Relaxed surfaces of Cs3Ag3Bi2 (R-3m)

Miller indices refer to the conventional cell with roughly a = 6.7 Å, c = 23.2 Å. A slab's termination, or an adsorbate's site, needn't be the most stable one. Unless it was free, the lattice is the bulk crystal's, which may come from another functional.

A (0001) slab (6 Ag, 4 Bi and 6 Cs atoms), relaxed in r2SCAN with the first 8 atoms held:
16
Lattice="6.7747 0 0 -3.3874 5.8671 0 0 0 30.1613" pbc="T T F"
Ag 0 1.956 12.119
Ag -1.694 4.889 12.119
Ag 1.694 4.889 12.119
Bi 0 0 14.107
Cs 3.387 1.956 14.114
Cs 0 3.911 16.048
Cs 0 0 17.982
Bi 3.387 1.956 17.988
Cs 0 0 8.771
Bi 0 3.911 10.065
Cs 3.387 1.956 10.229
Ag -1.544 3.02 19.791
Ag 1.544 3.02 19.791
Ag 0 5.694 19.791
Bi 0 3.911 21.904
Cs 0 0 22.349
